Relaxed structures: P-3m1 MgI2(0001) on P63mc CdS(11-20)

10 cells of MgI2(0001) on 3 of CdS(11-20), with [1-100] along [1-100]; the film is strained by −0.1% and −2.4% in the plane and +0.9% along its normal. The learned potential PET-MAD placed the film on the substrate, for up to three pairs of terminations. DFT then relaxed up to 6 Å on each side of the interface, with the rest of the substrate held and the rest of the film rigid, and the same atoms of each slab alone.

The interface (54 Cd, 60 I, 30 Mg and 54 S atoms), relaxed in r2SCAN+rVV10:
198
Lattice="0 7.1867 0 -20.2823 0 0 0 0 50.4" pbc="T T F"
S -19.54 2.268 6.611
S -12.779 2.268 6.611
S -6.018 2.268 6.611
S -16.159 4.918 6.615
S -9.399 4.918 6.615
S -2.638 4.918 6.615
Cd -17.235 2.802 7.229
Cd -10.474 2.802 7.229
Cd -3.713 2.802 7.229
Cd -13.854 4.382 7.229
Cd -7.093 4.382 7.229
Cd -0.332 4.382 7.229
Cd -13.53 1.165 8.732
Cd -6.769 1.165 8.732
Cd -0.008 1.165 8.732
Cd -16.911 6.02 8.736
Cd -10.15 6.02 8.736
Cd -3.39 6.02 8.736
S -16.096 1.238 8.833
S -9.335 1.238 8.833
S -2.574 1.238 8.833
S -19.477 5.948 8.832
S -12.716 5.948 8.832
S -5.955 5.948 8.832
S -19.473 2.373 10.854
Cd -16.926 2.417 10.925
S -12.713 2.373 10.854
Cd -10.165 2.417 10.925
S -5.952 2.373 10.854
Cd -3.404 2.417 10.925
S -16.093 4.813 10.855
Cd -13.544 4.767 10.926
S -9.332 4.813 10.855
Cd -6.784 4.767 10.926
S -2.571 4.813 10.855
Cd -0.023 4.767 10.926
Cd -20.28 1.198 12.951
S -16.059 1.198 12.951
Cd -13.519 1.198 12.951
S -9.299 1.198 12.951
Cd -6.758 1.198 12.951
S -2.538 1.198 12.951
S -19.44 5.989 12.951
Cd -16.899 5.989 12.951
S -12.679 5.989 12.951
Cd -10.138 5.989 12.951
S -5.918 5.989 12.951
Cd -3.378 5.989 12.951
S -19.44 2.396 15.026
Cd -16.899 2.396 15.026
S -12.679 2.396 15.026
Cd -10.138 2.396 15.026
S -5.918 2.396 15.026
Cd -3.378 2.396 15.026
Cd -20.28 4.791 15.026
S -16.059 4.791 15.026
Cd -13.519 4.791 15.026
S -9.299 4.791 15.026
Cd -6.758 4.791 15.026
S -2.538 4.791 15.026
Cd -20.28 1.198 17.1
S -16.059 1.198 17.1
Cd -13.519 1.198 17.1
S -9.299 1.198 17.1
Cd -6.758 1.198 17.1
S -2.538 1.198 17.1
S -19.44 5.989 17.1
Cd -16.899 5.989 17.1
S -12.679 5.989 17.1
Cd -10.138 5.989 17.1
S -5.918 5.989 17.1
Cd -3.378 5.989 17.1
Cd -16.931 2.416 19.131
Cd -10.15 2.425 19.131
Cd -3.38 2.408 19.149
Cd -13.547 4.759 19.123
Cd -6.756 4.77 19.144
Cd -0.015 4.778 19.143
S -19.474 2.373 19.197
S -12.693 2.37 19.179
S -5.929 2.369 19.192
S -16.088 4.812 19.185
S -9.303 4.816 19.18
S -2.562 4.815 19.198
S -16.082 1.257 21.226
S -9.319 1.252 21.224
S -19.46 5.944 21.245
S -12.701 5.923 21.213
S -5.939 5.949 21.245
Cd -13.527 1.13 21.259
Cd -20.275 1.162 21.316
Cd -6.764 1.164 21.296
S -2.558 1.233 21.254
Cd -16.898 6.043 21.283
Cd -10.149 6.043 21.262
Cd -3.378 6.014 21.318
Cd -17.176 2.824 22.871
Cd -10.445 2.801 22.859
Cd -3.701 2.777 22.883
Cd -13.797 4.359 22.856
Cd -7.088 4.409 22.874
Cd -0.296 4.388 22.883
S -12.758 2.199 23.385
S -19.489 2.258 23.431
S -6.034 2.262 23.428
S -2.623 4.91 23.441
S -16.104 4.968 23.399
S -9.415 4.964 23.396
I -10.805 0.04 26.645
I -2.692 0.06 26.645
I -18.917 0 26.668
I -14.867 0.037 26.651
I -6.753 0.004 26.659
I -16.908 3.586 26.722
I -8.764 3.589 26.716
I -4.713 3.646 26.692
I -0.673 3.641 26.697
I -12.838 3.675 26.703
Mg -12.836 1.233 28.337
Mg -4.719 1.236 28.343
Mg -16.894 1.214 28.374
Mg -8.777 1.217 28.366
Mg -0.666 1.229 28.35
Mg -18.93 4.824 28.387
Mg -14.866 4.842 28.375
Mg -10.804 4.843 28.37
Mg -6.743 4.828 28.381
Mg -2.694 4.844 28.363
I -14.857 2.433 30.044
I -10.813 2.435 30.04
I -6.74 2.424 30.049
I -2.693 2.44 30.04
I -4.716 6.042 30.046
I -12.834 6.051 30.049
I -18.929 2.422 30.058
I -16.891 6.024 30.059
I -8.781 6.028 30.053
I -0.675 6.039 30.053
I -18.919 0.067 33.605
I -14.862 0.067 33.605
I -10.806 0.067 33.605
I -6.749 0.067 33.605
I -2.693 0.067 33.605
I -16.89 3.66 33.605
I -12.834 3.66 33.605
I -8.777 3.66 33.605
I -4.721 3.66 33.605
I -0.664 3.66 33.605
Mg -16.89 1.266 35.289
Mg -12.834 1.266 35.289
Mg -8.777 1.266 35.289
Mg -4.721 1.266 35.289
Mg -0.665 1.266 35.289
Mg -18.919 4.86 35.289
Mg -14.862 4.86 35.289
Mg -10.806 4.86 35.289
Mg -6.749 4.86 35.289
Mg -2.693 4.86 35.289
I -18.918 2.465 36.973
I -14.862 2.465 36.973
I -10.806 2.465 36.973
I -6.749 2.465 36.973
I -2.693 2.465 36.973
I -16.89 6.059 36.973
I -12.834 6.059 36.973
I -8.777 6.059 36.973
I -4.721 6.059 36.973
I -0.664 6.059 36.973
I -18.922 0.081 40.497
I -14.865 0.081 40.497
I -10.809 0.081 40.497
I -6.752 0.081 40.497
I -2.696 0.081 40.497
I -16.893 3.675 40.497
I -12.837 3.675 40.497
I -8.78 3.675 40.497
I -4.724 3.675 40.497
I -0.668 3.675 40.497
Mg -16.894 1.279 42.173
Mg -12.838 1.279 42.173
Mg -8.781 1.279 42.173
Mg -4.725 1.279 42.173
Mg -0.668 1.279 42.173
Mg -18.922 4.873 42.173
Mg -14.866 4.873 42.173
Mg -10.809 4.873 42.173
Mg -6.753 4.873 42.173
Mg -2.697 4.873 42.173
I -18.92 2.481 43.845
I -14.864 2.481 43.845
I -10.807 2.481 43.845
I -6.751 2.481 43.845
I -2.695 2.481 43.845
I -16.892 6.075 43.845
I -12.836 6.075 43.845
I -8.779 6.075 43.845
I -4.723 6.075 43.845
I -0.666 6.075 43.845

The strained slab of P-3m1 MgI2(0001) alone (60 I and 30 Mg atoms), relaxed in r2SCAN+rVV10:
90
Lattice="0 7.1867 0 -20.2823 0 0 0 0 30.24" pbc="T T F"
I -18.913 0.031 6.565
I -14.862 0.031 6.563
I -10.804 0.031 6.566
I -6.746 0.031 6.566
I -2.69 0.032 6.567
I -16.887 3.625 6.566
I -12.832 3.625 6.566
I -8.774 3.622 6.565
I -4.72 3.625 6.566
I -0.66 3.624 6.565
Mg -16.888 1.234 8.241
Mg -12.834 1.234 8.239
Mg -8.776 1.231 8.243
Mg -4.718 1.235 8.241
Mg -0.66 1.234 8.24
Mg -18.916 4.827 8.241
Mg -14.86 4.827 8.242
Mg -10.803 4.826 8.241
Mg -6.748 4.826 8.241
Mg -2.69 4.826 8.24
I -18.915 2.431 9.919
I -14.86 2.431 9.92
I -10.807 2.429 9.919
I -6.747 2.432 9.919
I -2.689 2.43 9.918
I -16.887 6.025 9.92
I -12.83 6.027 9.919
I -8.775 6.026 9.919
I -4.719 6.025 9.917
I -0.662 6.027 9.919
I -18.912 0.063 13.437
I -14.856 0.063 13.437
I -10.799 0.063 13.437
I -6.743 0.063 13.437
I -2.686 0.063 13.437
I -16.884 3.656 13.437
I -12.828 3.656 13.437
I -8.771 3.656 13.437
I -4.715 3.656 13.437
I -0.658 3.656 13.437
Mg -16.884 1.262 15.121
Mg -12.828 1.262 15.121
Mg -8.771 1.262 15.121
Mg -4.715 1.262 15.121
Mg -0.658 1.262 15.121
Mg -18.912 4.855 15.121
Mg -14.856 4.855 15.121
Mg -10.799 4.855 15.121
Mg -6.743 4.855 15.121
Mg -2.687 4.855 15.121
I -18.912 2.461 16.804
I -14.856 2.461 16.804
I -10.799 2.461 16.804
I -6.743 2.461 16.804
I -2.686 2.461 16.804
I -16.884 6.054 16.804
I -12.827 6.054 16.804
I -8.771 6.054 16.804
I -4.715 6.054 16.804
I -0.658 6.054 16.804
I -18.915 0.077 20.328
I -14.859 0.077 20.328
I -10.802 0.077 20.328
I -6.746 0.077 20.328
I -2.689 0.077 20.328
I -16.887 3.671 20.328
I -12.831 3.671 20.328
I -8.774 3.671 20.328
I -4.718 3.671 20.328
I -0.661 3.671 20.328
Mg -16.888 1.275 22.005
Mg -12.832 1.275 22.005
Mg -8.775 1.275 22.005
Mg -4.718 1.275 22.005
Mg -0.662 1.275 22.005
Mg -18.916 4.868 22.005
Mg -14.86 4.868 22.005
Mg -10.803 4.868 22.005
Mg -6.747 4.868 22.005
Mg -2.69 4.868 22.005
I -18.914 2.477 23.677
I -14.858 2.477 23.677
I -10.801 2.477 23.677
I -6.745 2.477 23.677
I -2.688 2.477 23.677
I -16.886 6.07 23.677
I -12.829 6.07 23.677
I -8.773 6.07 23.677
I -4.716 6.07 23.677
I -0.66 6.07 23.677
